Relaxed structures: Fm-3m VN(100) on I41/amd Mo2N(001)

2 cells of VN(100) on 1 of Mo2N(001), with [010] along [100]; the film is strained by +3.8% and +3.8% in the plane and −1.8% along its normal. The learned potential PET-MAD placed the film on the substrate, for up to three pairs of terminations. DFT then relaxed up to 6 Å on each side of the interface, with the rest of the substrate held and the rest of the film rigid, and the same atoms of each slab alone.

The interface (12 Mo, 18 N and 12 V atoms), relaxed in r2SCAN+rVV10:
42
Lattice="4.2552 0 0 0 4.2552 0 0 0 35.84" pbc="T T F"
N 4.229 2.052 6.825
Mo 2.103 2.256 7.12
Mo 4.241 4.224 7.168
Mo 2.104 0.007 8.877
Mo 4.226 2.08 8.995
N 2.089 2.107 9.117
Mo 4.221 0.022 10.922
N 2.077 0.001 11.003
Mo 2.145 2.131 11.187
Mo 4.254 2.127 12.839
N 0.029 4.25 13.021
Mo 2.159 4.252 13.088
N 0.001 2.134 14.892
Mo 2.133 2.13 14.872
Mo 0.077 0.003 15.133
Mo 2.22 0.006 16.902
N 2.306 2.124 16.936
Mo 0.164 2.158 17.007
N 2.189 0.074 18.953
N 4.176 2.124 19.017
V 1.951 2.307 18.956
V 0.105 4.211 18.996
N 0.015 0.045 20.944
N 2.171 2.119 20.933
V 0.134 2.229 20.982
V 2.082 4.168 21.008
N 4.22 2.107 22.942
V 2.003 2.349 22.935
N 2.236 0.123 22.952
V 0.208 4.137 22.957
N 0.026 0.053 24.914
V 2.153 0.053 24.914
V 0.026 2.181 24.914
N 2.153 2.181 24.914
N 2.165 0.057 26.922
N 0.038 2.185 26.922
V 0.041 0.059 26.988
V 2.169 2.186 26.988
V 2.158 0.056 28.78
V 0.03 2.183 28.78
N 0.034 0.057 28.994
N 2.161 2.184 28.994

The slab of I41/amd Mo2N(001) alone (12 Mo and 6 N atoms), relaxed in r2SCAN+rVV10:
18
Lattice="4.2552 0 0 0 4.2552 0 0 0 24" pbc="T T F"
N 4.229 2.052 6.824
Mo 2.103 2.256 7.119
Mo 4.241 4.224 7.166
Mo 2.104 0.007 8.875
Mo 4.226 2.08 8.993
N 2.089 2.107 9.115
Mo 4.221 0.022 10.92
N 2.077 0.001 11.001
Mo 2.145 2.131 11.185
Mo 4.247 2.132 12.8
N 0.002 0.002 13.007
Mo 2.131 4.252 13.079
N 4.252 2.116 14.889
Mo 2.127 2.112 15.017
Mo 0.01 4.253 15.147
Mo 2.134 4.253 16.8
Mo 0.009 2.135 16.893
N 2.136 2.123 17.173

The strained slab of Fm-3m VN(100) alone (12 N and 12 V atoms), relaxed in r2SCAN+rVV10:
24
Lattice="4.2552 0 0 0 4.2552 0 0 0 24" pbc="T T F"
N 0.207 2.107 6.936
N 2.299 4.199 6.935
V 2.221 2.183 7.16
V 0.283 4.122 7.16
N 0.119 0.028 9.005
N 2.384 2.019 9.005
V 0.323 2.223 9.021
V 2.181 4.081 9.018
N 2.363 0.008 11.003
N 0.141 2.041 11.003
V 2.188 2.218 10.991
V 0.319 4.087 10.992
V 0.182 2.086 12.975
N 2.31 2.086 12.975
N 0.182 4.214 12.975
V 2.31 4.214 12.975
N 0.195 2.091 14.984
V 2.325 2.091 15.049
V 0.198 4.219 15.049
N 2.322 4.218 14.984
V 0.187 2.089 16.842
V 2.315 4.216 16.842
N 2.318 2.09 17.055
N 0.19 4.217 17.055
